Relaxed structures: P-6m2 ZrTe(10-10) on Fm-3m Ir(100)

1 cell of ZrTe(10-10) on 2 of Ir(100), with [0001] along [001]; the film is strained by +1.2% and −1.1% in the plane and +0.2% along its normal. The learned potential PET-MAD placed the film on the substrate, for up to three pairs of terminations. DFT then relaxed up to 6 Å on each side of the interface, with the rest of the substrate held and the rest of the film rigid, and the same atoms of each slab alone.

The interface (Ir14Te4Zr4), relaxed in r2SCAN+rVV10:
22
Lattice="2.71 2.71 0 -2.71 2.71 0 0 0 38.4" pbc="T T F"
Ir -2.705 2.704 7.17
Ir 0.005 2.704 7.17
Ir -1.352 4.062 8.995
Ir 1.358 4.062 8.995
Ir -2.709 2.709 10.923
Ir 0.001 2.709 10.923
Ir -1.355 1.355 12.854
Ir 1.355 1.355 12.854
Ir 0.002 2.716 14.775
Ir 0 5.415 14.774
Ir -1.346 1.356 16.687
Ir 1.348 1.354 16.687
Ir 0.002 2.773 18.56
Ir 0.001 5.357 18.557
Te 0.006 1.351 20.76
Zr 0.006 4.06 21.69
Te -1.347 2.704 23.922
Zr 1.364 2.704 25.006
Te 0.009 1.348 27.198
Zr 0.01 4.058 28.302
Te -1.347 2.708 30.519
Zr 1.362 2.708 31.27
